Relaxed structures from a DFT study of interstitial B at the Σ11 (113)[1-10] symmetric tilt grain boundary in fluorite NiSi2

They can include metastable forms and reference structures, such as a clean host or a free molecule. Learned potentials proposed many of the starting structures, and made any amorphous part.

A periodic cell (32 Ni and 64 Si atoms), relaxed in r2SCAN:
96
Lattice="10.7722 0 0 0 10.7722 0 0 0 10.7722" pbc="T T T"
Ni 2.7 2.681 0.053
Ni 8.085 2.681 0.053
Ni 0.007 5.374 0.053
Ni 5.393 5.374 0.053
Ni 2.7 8.067 0.053
Ni 8.086 8.067 0.053
Ni 0.007 10.76 0.053
Ni 5.393 10.76 0.053
Si 1.353 1.334 1.399
Si 4.046 1.336 1.4
Si 6.739 1.334 1.399
Si 9.432 1.336 1.4
Si 1.353 4.029 1.4
Si 4.046 4.027 1.399
Si 6.739 4.029 1.4
Si 9.432 4.027 1.399
Si 1.353 6.72 1.399
Si 4.046 6.722 1.4
Si 6.739 6.72 1.399
Si 9.432 6.722 1.4
Si 1.353 9.415 1.4
Si 4.046 9.413 1.399
Si 6.739 9.415 1.4
Si 9.432 9.413 1.399
Ni 0.006 2.681 2.746
Ni 5.393 2.681 2.746
Ni 2.7 5.374 2.746
Ni 8.086 5.374 2.746
Ni 0.006 8.067 2.746
Ni 5.393 8.067 2.746
Ni 2.7 10.76 2.746
Ni 8.086 10.76 2.746
Si 1.353 1.336 4.093
Si 4.046 1.334 4.092
Si 6.739 1.336 4.093
Si 9.432 1.334 4.092
Si 1.353 4.027 4.092
Si 4.046 4.029 4.093
Si 6.739 4.027 4.092
Si 9.432 4.029 4.093
Si 1.353 6.722 4.093
Si 4.046 6.72 4.092
Si 6.739 6.722 4.093
Si 9.432 6.72 4.092
Si 1.353 9.413 4.092
Si 4.046 9.415 4.093
Si 6.739 9.413 4.092
Si 9.432 9.415 4.093
Ni 2.699 2.681 5.439
Ni 8.086 2.681 5.439
Ni 0.006 5.374 5.439
Ni 5.393 5.374 5.439
Ni 2.699 8.067 5.439
Ni 8.085 8.067 5.439
Ni 0.006 10.76 5.439
Ni 5.393 10.76 5.439
Si 1.353 1.334 6.785
Si 4.046 1.336 6.786
Si 6.739 1.334 6.785
Si 9.432 1.336 6.786
Si 1.353 4.029 6.786
Si 4.046 4.027 6.785
Si 6.739 4.029 6.786
Si 9.432 4.027 6.785
Si 1.353 6.72 6.785
Si 4.046 6.722 6.786
Si 6.739 6.72 6.785
Si 9.432 6.722 6.786
Si 1.353 9.415 6.786
Si 4.046 9.413 6.785
Si 6.739 9.415 6.786
Si 9.432 9.413 6.785
Ni 0.006 2.681 8.132
Ni 5.393 2.681 8.132
Ni 2.7 5.374 8.132
Ni 8.086 5.374 8.132
Ni 0.006 8.067 8.132
Ni 5.393 8.067 8.132
Ni 2.7 10.76 8.132
Ni 8.086 10.76 8.132
Si 1.353 1.336 9.479
Si 4.046 1.334 9.478
Si 6.739 1.336 9.479
Si 9.432 1.334 9.478
Si 1.353 4.027 9.478
Si 4.046 4.029 9.479
Si 6.739 4.027 9.478
Si 9.432 4.029 9.479
Si 1.353 6.722 9.479
Si 4.046 6.72 9.478
Si 6.739 6.722 9.479
Si 9.432 6.72 9.478
Si 1.353 9.413 9.478
Si 4.046 9.415 9.479
Si 6.739 9.413 9.478
Si 9.432 9.415 9.479

A periodic cell (1 B, 32 Ni and 64 Si atoms), relaxed in r2SCAN:
97
Lattice="10.7722 0 0 0 10.7722 0 0 0 10.7722" pbc="T T T"
Ni 2.696 2.675 0.027
Ni 8.081 2.68 0.037
Ni 5.409 5.391 0.024
Ni 10.752 5.394 0.03
Ni 8.081 8.084 0.002
Ni 0.001 10.77 0.005
Ni 5.39 10.769 0.004
Si 1.344 4.04 1.343
Si 4.049 4.037 1.34
Si 1.341 6.745 1.341
Si 4.051 6.745 1.338
Si 6.735 6.747 1.347
Si 1.36 9.422 1.33
Si 4.032 9.419 1.329
Si 6.741 9.437 1.347
Si 9.424 9.435 1.346
Si 1.347 1.337 1.357
Si 4.045 1.338 1.356
Si 6.734 1.338 1.353
Si 9.43 1.341 1.354
Si 6.744 4.041 1.353
Si 9.419 4.038 1.354
Si 9.429 6.752 1.35
Ni 8.084 0.003 2.704
Ni 5.403 2.692 2.677
Ni 10.763 2.693 2.679
Ni 2.697 5.403 2.66
Ni 8.082 5.405 2.685
Ni 0.004 8.112 2.688
Ni 5.389 8.109 2.685
Ni 2.697 10.755 2.686
Si 1.335 1.34 4.035
Si 4.063 1.334 4.033
Si 6.724 1.348 4.046
Si 9.442 1.347 4.046
Si 6.747 4.043 4.011
Si 9.419 4.046 4.013
Si 1.334 4.06 3.999
Si 4.064 4.063 3.994
Si 1.354 6.757 4.011
Si 4.038 6.756 4.01
Si 6.755 6.779 4.012
Si 9.411 6.776 4.011
Si 6.734 9.44 4.047
Si 1.348 9.446 4.056
Si 4.045 9.444 4.054
Si 9.436 9.446 4.051
Ni 2.706 2.676 5.241
Ni 5.436 5.444 5.327
Ni 10.729 5.442 5.328
Ni 0 0.011 5.411
Ni 5.398 0.002 5.405
Ni 8.082 2.699 5.363
Ni 2.695 8.084 5.378
Ni 8.085 8.105 5.386
Si 6.77 1.32 6.737
Si 9.396 1.325 6.742
Si 9.372 4.05 6.718
Si 1.074 4.122 6.7
Si 4.315 4.11 6.684
Si 6.791 4.051 6.718
Si 1.357 6.737 6.724
Si 4.035 6.735 6.722
Si 6.75 6.755 6.728
Si 9.416 6.756 6.73
Si 1.349 9.436 6.739
Si 4.045 9.432 6.736
Si 6.72 9.419 6.745
Si 9.447 9.421 6.745
Si 1.429 1.447 6.835
Si 3.973 1.435 6.825
B 2.693 3.263 7.272
Ni 5.52 2.687 8.104
Ni 10.641 2.693 8.111
Ni 2.694 5.329 8.086
Ni 8.081 5.398 8.081
Ni 0.016 8.053 8.084
Ni 5.375 8.051 8.082
Ni 2.698 10.723 8.106
Ni 8.082 10.719 8.098
Si 6.766 1.322 9.447
Si 9.396 1.32 9.448
Si 1.342 1.356 9.418
Si 4.05 1.355 9.416
Si 4.058 3.99 9.44
Si 1.351 6.689 9.42
Si 4.039 6.687 9.418
Si 6.733 6.733 9.43
Si 9.43 6.731 9.43
Si 1.344 9.41 9.433
Si 4.048 9.41 9.432
Si 6.718 9.406 9.427
Si 9.446 9.408 9.428
Si 1.328 3.994 9.45
Si 6.769 4.045 9.464
Si 9.392 4.051 9.47
Ni 2.696 8.052 10.753

A periodic cell (1 B, 42 Ni and 84 Si atoms), relaxed in r2SCAN with the first 21 atoms held:
127
Lattice="5.7128 -6.3158 0 5.7128 6.3158 0 0 0 23.3645" pbc="T T T"
Si 3.197 -3.366 0
Si 7.006 -3.366 0
Si 5.135 -1.866 0
Si 8.944 -1.866 0
Ni 1.745 0.496 0
Ni 5.553 0.496 0
Ni 9.362 0.496 0
Si 5.102 2.95 0
Si 7.039 4.45 0
Si 3.672 -0.09 1.33
Si 7.48 -0.09 1.33
Si 11.289 -0.09 1.33
Ni 3.865 -2.356 1.942
Ni 7.674 -2.356 1.942
Ni 5.769 3.96 1.942
Ni 3.865 -2.356 21.422
Ni 7.674 -2.356 21.422
Ni 5.769 3.96 21.422
Si 3.672 -0.09 22.034
Si 7.48 -0.09 22.034
Si 11.289 -0.09 22.034
Si 1.867 1.623 2.09
Si 5.675 1.623 2.088
Si 9.479 1.622 2.088
Si 5.742 -2.881 3.058
Si 3.839 3.435 3.064
Si 7.646 3.431 3.056
Ni 5.69 -5.236 3.349
Ni 3.797 1.082 3.355
Ni 7.596 1.08 3.354
Si 3.813 -1.187 3.857
Si 7.622 -1.191 3.863
Si 5.713 5.124 3.864
Si 1.893 0.525 4.557
Si 5.704 0.532 4.581
Si 9.507 0.525 4.568
Ni 1.913 -1.729 5.138
Ni 5.723 -1.723 5.144
Ni 9.532 -1.723 5.152
Si 5.698 -4.036 5.346
Si 3.809 2.283 5.356
Si 7.603 2.277 5.354
Si 3.818 -2.297 6.304
Si 7.625 -2.291 6.331
Si 5.727 4.011 6.337
Ni 1.898 1.71 6.52
Ni 5.71 1.715 6.567
Ni 9.506 1.7 6.55
Si 9.533 -0.558 7.126
Si 1.913 -0.543 7.095
Si 5.717 -0.54 7.109
Si 5.727 -5.176 7.772
Si 3.795 1.165 7.806
Si 7.606 1.183 7.832
Ni 3.815 -1.104 8.326
Ni 7.616 -1.076 8.347
Ni 5.742 5.193 8.347
Si 3.784 -3.424 8.573
Si 7.584 -3.441 8.602
Si 5.708 2.839 8.678
Si 9.545 -1.704 9.559
Si 1.947 -1.6 9.585
Si 5.712 -1.643 9.587
Ni 5.645 -3.992 9.669
Ni 3.717 2.319 9.725
Ni 7.668 2.332 9.827
Si 7.694 -0.009 10.387
Si 0.123 0.059 10.371
Si 3.906 0.104 10.362
Si 9.62 1.552 10.931
Ni 9.659 -0.66 11.646
Si 5.966 -2.968 11.691
Si 2.472 -2.706 11.725
Ni 5.824 -0.489 11.683
Ni 2.002 -0.417 11.69
Si 2.317 1.925 11.684
Si 6.286 1.872 11.703
Si 4.374 3.297 11.678
B 3.96 -3.696 12.571
Si 5.763 -6.193 13.034
Si 3.9 0.121 13.014
Si 7.721 0.058 13.02
Ni 3.715 2.359 13.637
Ni 7.624 2.375 13.579
Ni 5.641 -3.907 13.701
Si 5.752 -1.558 13.798
Si 9.541 -1.633 13.786
Si 1.863 -1.534 13.814
Si 5.69 2.88 14.713
Si 3.765 -3.382 14.768
Si 7.581 -3.402 14.766
Ni 3.798 -1.07 15.038
Ni 7.627 -1.042 15.055
Ni 5.702 5.233 15.066
Si 7.614 1.217 15.541
Si 5.708 -5.126 15.58
Si 3.788 1.197 15.557
Si 1.898 -0.515 16.274
Si 5.708 -0.517 16.259
Si 9.52 -0.522 16.27
Ni 1.887 1.733 16.84
Ni 5.703 1.732 16.806
Ni 9.504 1.744 16.812
Si 7.622 -2.27 17.045
Si 5.711 4.031 17.046
Si 3.812 -2.26 17.059
Si 5.694 -4.014 18.018
Si 3.799 2.3 18.011
Si 7.599 2.301 18.009
Ni 1.905 -1.708 18.232
Ni 5.718 -1.702 18.227
Ni 9.523 -1.708 18.234
Si 1.888 0.543 18.805
Si 5.702 0.548 18.787
Si 9.506 0.545 18.789
Si 3.808 -1.176 19.51
Si 7.616 -1.178 19.509
Si 5.709 5.137 19.507
Ni 5.687 -5.225 20.016
Ni 3.793 1.091 20.012
Ni 7.597 1.093 20.009
Si 5.741 -2.872 20.305
Si 3.837 3.442 20.306
Si 7.645 3.441 20.307
Si 1.864 1.628 21.274
Si 5.674 1.627 21.274
Si 9.478 1.626 21.277

A periodic cell (1 B, 42 Ni and 84 Si atoms), relaxed in r2SCAN with the first 21 atoms held:
127
Lattice="5.7128 -6.3158 0 5.7128 6.3158 0 0 0 23.3645" pbc="T T T"
Si 3.197 -3.366 0
Si 7.006 -3.366 0
Si 5.135 -1.866 0
Si 8.944 -1.866 0
Ni 1.745 0.496 0
Ni 5.553 0.496 0
Ni 9.362 0.496 0
Si 5.102 2.95 0
Si 7.039 4.45 0
Si 3.672 -0.09 1.33
Si 7.48 -0.09 1.33
Si 11.289 -0.09 1.33
Ni 3.865 -2.356 1.942
Ni 7.674 -2.356 1.942
Ni 5.769 3.96 1.942
Ni 3.865 -2.356 21.422
Ni 7.674 -2.356 21.422
Ni 5.769 3.96 21.422
Si 3.672 -0.09 22.034
Si 7.48 -0.09 22.034
Si 11.289 -0.09 22.034
Si 1.86 1.62 2.09
Si 5.669 1.621 2.091
Si 9.48 1.621 2.091
Si 5.739 -2.888 3.062
Si 3.836 3.428 3.056
Si 7.644 3.434 3.07
Ni 5.691 -5.239 3.362
Ni 3.784 1.075 3.355
Ni 7.595 1.079 3.359
Si 3.803 -1.197 3.869
Si 7.609 -1.193 3.859
Si 5.712 5.121 3.866
Si 1.889 0.522 4.58
Si 5.695 0.52 4.575
Si 9.503 0.524 4.579
Ni 5.71 -1.734 5.149
Ni 9.521 -1.736 5.136
Ni 1.906 -1.727 5.165
Si 5.692 -4.045 5.361
Si 3.791 2.268 5.354
Si 7.596 2.279 5.361
Si 7.618 -2.305 6.307
Si 5.704 4.002 6.329
Si 3.814 -2.299 6.353
Ni 1.889 1.695 6.568
Ni 5.692 1.697 6.551
Ni 9.495 1.714 6.558
Si 1.902 -0.56 7.135
Si 5.711 -0.562 7.123
Si 9.496 -0.548 7.094
Si 5.672 -5.157 7.81
Si 7.597 1.149 7.819
Si 3.812 1.157 7.819
Ni 7.62 -1.138 8.34
Ni 5.67 5.21 8.319
Ni 3.821 -1.095 8.377
Si 7.592 -3.467 8.59
Si 5.657 2.86 8.64
Si 3.794 -3.462 8.668
Si 1.873 -1.699 9.541
Si 5.743 -1.656 9.63
Si 9.514 -1.662 9.609
Ni 7.54 2.332 9.726
Ni 5.704 -4.021 9.798
Ni 3.75 2.287 9.806
Si 7.708 0.094 10.323
Si 3.913 0.005 10.438
Si 5.687 6.255 10.37
Si 1.856 1.508 10.85
Ni 1.984 -0.616 11.648
Si 4.352 -4.435 11.741
Si 6.457 -2.886 11.747
Ni 5.87 -0.587 11.705
Ni 9.541 -0.446 11.701
B 4.53 1.729 11.713
Si 6.457 1.781 11.697
Si 8.223 3.393 11.668
Si 3.187 3.482 11.723
Si 0.08 0.061 13.016
Si 3.829 0.083 12.963
Si 7.718 0.109 13.061
Ni 5.691 -3.95 13.6
Ni 3.843 2.372 13.584
Ni 7.57 2.373 13.639
Si 1.899 -1.634 13.794
Si 5.728 -1.6 13.8
Si 9.581 -1.602 13.8
Si 3.806 -3.41 14.723
Si 7.626 -3.436 14.711
Si 5.705 2.919 14.751
Ni 7.645 -1.083 15.044
Ni 3.811 -1.043 15.012
Ni 5.728 5.269 15.062
Si 5.717 -5.099 15.549
Si 3.81 1.221 15.535
Si 7.621 1.195 15.555
Si 5.723 -0.518 16.249
Si 1.922 -0.507 16.261
Si 9.531 -0.506 16.271
Ni 1.906 1.741 16.82
Ni 5.709 1.735 16.823
Ni 9.516 1.75 16.816
Si 3.82 -2.261 17.024
Si 7.632 -2.278 17.04
Si 5.726 4.043 17.041
Si 5.71 -4.012 18.007
Si 3.805 2.304 18.014
Si 7.612 2.3 18.016
Ni 1.919 -1.706 18.22
Ni 5.721 -1.702 18.216
Ni 9.537 -1.703 18.225
Si 1.899 0.546 18.788
Si 5.706 0.548 18.794
Si 9.515 0.551 18.789
Si 3.815 -1.178 19.503
Si 7.621 -1.179 19.501
Si 5.721 5.139 19.504
Ni 5.7 -5.223 20.008
Ni 3.793 1.091 20.014
Ni 7.604 1.09 20.015
Si 5.742 -2.871 20.3
Si 3.838 3.443 20.303
Si 7.648 3.443 20.301
Si 1.867 1.626 21.275
Si 5.676 1.627 21.274
Si 9.486 1.626 21.275

A periodic cell (42 Ni and 84 Si atoms), relaxed in r2SCAN with the first 21 atoms held:
126
Lattice="5.7128 -6.3158 0 5.7128 6.3158 0 0 0 23.3645" pbc="T T T"
Si 3.197 -3.366 0
Si 7.006 -3.366 0
Si 5.135 -1.866 0
Si 8.944 -1.866 0
Ni 1.745 0.496 0
Ni 5.553 0.496 0
Ni 9.362 0.496 0
Si 5.102 2.95 0
Si 7.039 4.45 0
Si 3.672 -0.09 1.33
Si 7.48 -0.09 1.33
Si 11.289 -0.09 1.33
Ni 3.865 -2.356 1.942
Ni 7.674 -2.356 1.942
Ni 5.769 3.96 1.942
Ni 3.865 -2.356 21.422
Ni 7.674 -2.356 21.422
Ni 5.769 3.96 21.422
Si 3.672 -0.09 22.034
Si 7.48 -0.09 22.034
Si 11.289 -0.09 22.034
Si 1.851 1.621 2.09
Si 5.663 1.622 2.092
Si 9.473 1.622 2.09
Si 5.738 -2.885 3.06
Si 3.834 3.433 3.06
Si 7.643 3.436 3.069
Ni 3.772 1.078 3.35
Ni 5.677 -5.233 3.357
Ni 7.589 1.083 3.354
Si 3.793 -1.194 3.868
Si 7.603 -1.188 3.858
Si 5.701 5.128 3.863
Si 1.875 0.526 4.574
Si 5.686 0.524 4.565
Si 9.493 0.536 4.585
Ni 5.702 -1.732 5.141
Ni 9.511 -1.722 5.136
Ni 1.893 -1.722 5.155
Si 3.768 2.279 5.349
Si 5.672 -4.041 5.36
Si 7.585 2.284 5.361
Si 3.8 -2.298 6.346
Si 7.609 -2.296 6.307
Si 5.692 4.026 6.332
Ni 5.671 1.708 6.528
Ni 1.866 1.698 6.555
Ni 9.479 1.719 6.572
Si 1.893 -0.558 7.131
Si 5.7 -0.552 7.11
Si 9.491 -0.541 7.108
Si 5.661 -5.129 7.829
Si 3.797 1.149 7.801
Si 7.56 1.162 7.822
Ni 7.605 -1.117 8.332
Ni 5.68 5.253 8.335
Ni 3.82 -1.124 8.356
Si 7.549 -3.443 8.573
Si 5.62 2.904 8.604
Si 3.759 -3.469 8.684
Si 1.881 -1.667 9.567
Si 5.742 -1.633 9.633
Si 9.495 -1.613 9.62
Ni 3.725 2.353 9.71
Ni 7.466 2.362 9.703
Ni 5.693 -4.001 9.837
Si 7.629 0.161 10.348
Si 3.913 0.043 10.361
Si 11.39 -0.012 10.391
Si 1.942 1.558 10.898
Si 6.446 -2.812 11.742
Ni 1.957 -0.586 11.655
Ni 5.784 -0.444 11.706
Ni 9.502 -0.394 11.706
Si 7.962 3.299 11.687
Si 3.206 3.488 11.703
Si 4.256 -4.375 11.76
Si 5.871 1.852 12.154
Si 5.773 -6.222 13.01
Si 3.832 0.104 12.982
Si 7.66 0.158 13.041
Ni 3.967 2.399 13.538
Ni 5.691 -3.923 13.587
Ni 7.555 2.379 13.721
Si 1.927 -1.611 13.788
Si 5.714 -1.58 13.793
Si 9.574 -1.572 13.776
Si 3.819 -3.41 14.742
Si 7.668 -3.434 14.663
Si 5.714 2.952 14.81
Ni 7.646 -1.088 15.028
Ni 3.818 -1.049 15.034
Ni 5.736 5.281 15.052
Si 5.729 -5.088 15.536
Si 3.838 1.222 15.504
Si 7.633 1.174 15.592
Si 1.928 -0.506 16.26
Si 5.733 -0.525 16.256
Si 9.537 -0.513 16.263
Ni 1.931 1.749 16.785
Ni 5.715 1.734 16.835
Ni 9.534 1.741 16.828
Si 3.824 -2.265 17.032
Si 7.637 -2.276 17.026
Si 5.729 4.058 17.057
Si 5.733 -4.013 17.998
Si 3.809 2.302 18.015
Si 7.624 2.302 18.021
Ni 1.92 -1.702 18.226
Ni 5.729 -1.707 18.221
Ni 9.535 -1.702 18.227
Si 5.707 0.544 18.801
Si 9.521 0.549 18.797
Si 1.909 0.553 18.772
Si 3.819 -1.178 19.503
Si 7.624 -1.179 19.502
Si 5.722 5.143 19.509
Ni 5.712 -5.221 20.004
Ni 3.793 1.09 20.018
Ni 7.606 1.09 20.019
Si 5.746 -2.872 20.299
Si 3.839 3.444 20.303
Si 7.649 3.446 20.303
Si 1.87 1.626 21.277
Si 5.677 1.628 21.276
Si 9.492 1.627 21.272

A periodic cell (1 B, 42 Ni and 84 Si atoms), relaxed in r2SCAN with the first 21 atoms held:
127
Lattice="5.7128 -6.3158 0 5.7128 6.3158 0 0 0 23.3645" pbc="T T T"
Si 3.197 -3.366 0
Si 7.006 -3.366 0
Si 5.135 -1.866 0
Si 8.944 -1.866 0
Ni 1.745 0.496 0
Ni 5.553 0.496 0
Ni 9.362 0.496 0
Si 5.102 2.95 0
Si 7.039 4.45 0
Si 3.672 -0.09 1.33
Si 7.48 -0.09 1.33
Si 11.289 -0.09 1.33
Ni 3.865 -2.356 1.942
Ni 7.674 -2.356 1.942
Ni 5.769 3.96 1.942
Ni 3.865 -2.356 21.422
Ni 7.674 -2.356 21.422
Ni 5.769 3.96 21.422
Si 3.672 -0.09 22.034
Si 7.48 -0.09 22.034
Si 11.289 -0.09 22.034
Si 1.864 1.627 2.087
Si 5.674 1.626 2.088
Si 9.482 1.628 2.088
Si 5.741 -2.881 3.048
Si 3.839 3.438 3.052
Si 7.647 3.439 3.052
Ni 5.693 -5.229 3.346
Ni 3.786 1.086 3.345
Ni 7.601 1.088 3.35
Si 3.804 -1.181 3.852
Si 7.619 -1.179 3.853
Si 5.716 5.135 3.852
Si 1.889 0.537 4.567
Si 5.698 0.54 4.562
Si 9.512 0.541 4.569
Ni 1.907 -1.715 5.128
Ni 5.712 -1.713 5.111
Ni 9.533 -1.711 5.12
Si 5.702 -4.016 5.342
Si 3.793 2.3 5.338
Si 7.61 2.298 5.343
Si 3.815 -2.284 6.309
Si 7.62 -2.285 6.288
Si 5.718 4.042 6.319
Ni 1.891 1.732 6.528
Ni 5.696 1.736 6.524
Ni 9.524 1.733 6.538
Si 1.902 -0.522 7.093
Si 5.701 -0.527 7.073
Si 9.536 -0.522 7.08
Si 5.717 -5.106 7.839
Si 3.799 1.188 7.8
Si 7.611 1.21 7.768
Ni 3.8 -1.082 8.291
Ni 7.618 -1.072 8.251
Ni 5.728 5.251 8.319
Si 3.805 -3.427 8.632
Si 7.601 -3.412 8.605
Si 5.689 2.894 8.608
Si 9.54 -1.657 9.536
Si 1.933 -1.64 9.572
Si 5.723 -1.617 9.572
Ni 7.57 2.349 9.721
Ni 3.766 2.352 9.719
Ni 5.707 -3.922 9.78
Si 7.684 0.111 10.196
Si 3.921 0.075 10.311
Si 0.101 0.075 10.368
Si 4.44 -4.447 11.683
Si 6.651 -3.002 11.682
B 7.623 -1.24 11.685
Ni 2.048 -0.583 11.681
Ni 9.62 -0.575 11.679
Ni 5.74 -0.324 11.684
Si 2.592 1.7 11.682
Si 6.292 1.937 11.682
Si 4.424 3.37 11.682
Si 8.268 3.35 11.682
Si 0.098 0.075 12.996
Si 3.917 0.074 13.055
Si 7.67 0.11 13.174
Ni 5.708 -3.924 13.585
Ni 7.572 2.348 13.643
Ni 3.766 2.351 13.646
Si 9.536 -1.657 13.825
Si 1.93 -1.641 13.791
Si 5.72 -1.618 13.794
Si 3.806 -3.428 14.734
Si 7.603 -3.413 14.761
Si 5.689 2.895 14.756
Ni 5.724 5.251 15.043
Ni 3.796 -1.084 15.073
Ni 7.616 -1.075 15.115
Si 5.717 -5.107 15.527
Si 3.798 1.187 15.565
Si 7.612 1.208 15.597
Si 1.899 -0.522 16.271
Si 5.698 -0.528 16.293
Si 9.534 -0.522 16.285
Ni 1.89 1.731 16.838
Ni 5.695 1.735 16.84
Ni 9.524 1.732 16.828
Si 5.716 4.042 17.045
Si 3.813 -2.284 17.056
Si 7.619 -2.285 17.078
Si 5.702 -4.016 18.023
Si 3.794 2.3 18.026
Si 7.61 2.298 18.022
Ni 1.905 -1.715 18.236
Ni 9.532 -1.711 18.245
Ni 5.711 -1.712 18.254
Si 1.889 0.537 18.799
Si 5.697 0.54 18.802
Si 9.512 0.541 18.796
Si 3.802 -1.179 19.512
Si 7.618 -1.177 19.512
Si 5.715 5.136 19.513
Ni 5.693 -5.228 20.02
Ni 3.786 1.088 20.021
Ni 7.6 1.089 20.016
Si 5.741 -2.88 20.315
Si 3.839 3.438 20.312
Si 7.646 3.439 20.311
Si 1.864 1.628 21.277
Si 5.674 1.627 21.276
Si 9.483 1.627 21.277

A periodic cell (1 B, 42 Ni and 84 Si atoms), relaxed in r2SCAN with the first 21 atoms held:
127
Lattice="5.7128 -6.3158 0 5.7128 6.3158 0 0 0 23.3645" pbc="T T T"
Si 3.197 -3.366 0
Si 7.006 -3.366 0
Si 5.135 -1.866 0
Si 8.944 -1.866 0
Ni 1.745 0.496 0
Ni 5.553 0.496 0
Ni 9.362 0.496 0
Si 5.102 2.95 0
Si 7.039 4.45 0
Si 3.672 -0.09 1.33
Si 7.48 -0.09 1.33
Si 11.289 -0.09 1.33
Ni 3.865 -2.356 1.942
Ni 7.674 -2.356 1.942
Ni 5.769 3.96 1.942
Ni 3.865 -2.356 21.422
Ni 7.674 -2.356 21.422
Ni 5.769 3.96 21.422
Si 3.672 -0.09 22.034
Si 7.48 -0.09 22.034
Si 11.289 -0.09 22.034
Si 1.85 1.618 2.089
Si 5.665 1.622 2.086
Si 9.466 1.618 2.09
Si 7.639 3.41 3.047
Si 5.736 -2.892 3.063
Si 3.829 3.425 3.069
Ni 5.67 -5.245 3.348
Ni 3.779 1.072 3.339
Ni 7.578 1.062 3.345
Si 3.795 -1.201 3.862
Si 7.595 -1.211 3.872
Si 5.681 5.117 3.869
Si 1.876 0.508 4.548
Si 5.679 0.501 4.561
Si 9.48 0.507 4.566
Ni 1.88 -1.75 5.111
Ni 5.697 -1.755 5.161
Ni 9.493 -1.739 5.17
Si 3.775 2.259 5.347
Si 7.565 2.258 5.344
Si 5.656 -4.064 5.352
Si 3.762 -2.327 6.309
Si 5.701 3.969 6.316
Si 7.594 -2.32 6.373
Ni 1.865 1.683 6.505
Ni 5.676 1.665 6.531
Ni 9.443 1.668 6.547
Si 1.869 -0.571 7.078
Si 5.697 -0.569 7.115
Si 9.467 -0.594 7.164
Si 5.675 -5.259 7.719
Si 3.769 1.187 7.825
Si 7.541 1.115 7.878
Ni 3.741 -1.071 8.299
Ni 5.714 5.149 8.311
Ni 7.598 -1.161 8.456
Si 7.554 -3.569 8.611
Si 3.702 -3.524 8.604
Si 5.673 2.838 8.612
Si 5.53 -1.976 9.244
Ni 5.595 -4.203 9.648
Si 1.929 -1.646 9.609
Si 9.564 -1.599 9.648
Ni 3.765 2.391 9.736
Ni 7.536 2.36 9.771
Si 0.163 -0.022 10.376
Si 4.025 0.098 10.368
Si 7.832 0.221 10.549
B 6.695 -1.393 10.627
Si 6.589 -3.18 11.491
Si 4.47 -4.396 11.674
Ni 2.118 -0.556 11.713
Si 2.65 1.732 11.684
Si 8.315 3.407 11.707
Si 4.399 3.481 11.704
Ni 9.73 -0.426 11.758
Si 6.3 2.106 11.789
Ni 5.812 -0.095 11.908
Si 0.194 0.152 13.031
Si 3.935 0.16 13.113
Si 7.78 0.227 13.133
Ni 5.763 -3.846 13.564
Ni 3.779 2.439 13.66
Ni 7.625 2.479 13.703
Si 1.985 -1.549 13.829
Si 5.795 -1.527 13.776
Si 9.577 -1.549 13.82
Si 3.872 -3.344 14.739
Si 7.628 -3.336 14.765
Si 5.715 2.963 14.77
Ni 3.857 -1.009 15.099
Ni 7.681 -1.014 15.097
Ni 5.757 5.315 15.06
Si 5.748 -5.041 15.514
Si 3.835 1.259 15.574
Si 7.653 1.261 15.582
Si 1.94 -0.476 16.286
Si 5.761 -0.477 16.272
Si 9.575 -0.468 16.292
Ni 1.914 1.778 16.831
Ni 5.731 1.781 16.843
Ni 9.558 1.785 16.825
Si 3.846 -2.233 17.063
Si 7.652 -2.234 17.069
Si 5.749 4.091 17.054
Si 5.73 -3.981 18.027
Si 3.82 2.332 18.027
Si 7.64 2.334 18.021
Ni 1.934 -1.677 18.247
Ni 5.745 -1.671 18.242
Ni 9.556 -1.677 18.246
Si 1.905 0.574 18.797
Si 5.715 0.575 18.8
Si 9.532 0.576 18.793
Si 3.83 -1.159 19.515
Si 7.639 -1.158 19.516
Si 5.734 5.157 19.519
Ni 5.707 -5.209 20.023
Ni 3.798 1.106 20.022
Ni 7.615 1.107 20.016
Si 5.748 -2.857 20.308
Si 3.844 3.457 20.31
Si 7.653 3.457 20.31
Si 1.873 1.632 21.282
Si 5.684 1.632 21.276
Si 9.492 1.632 21.28
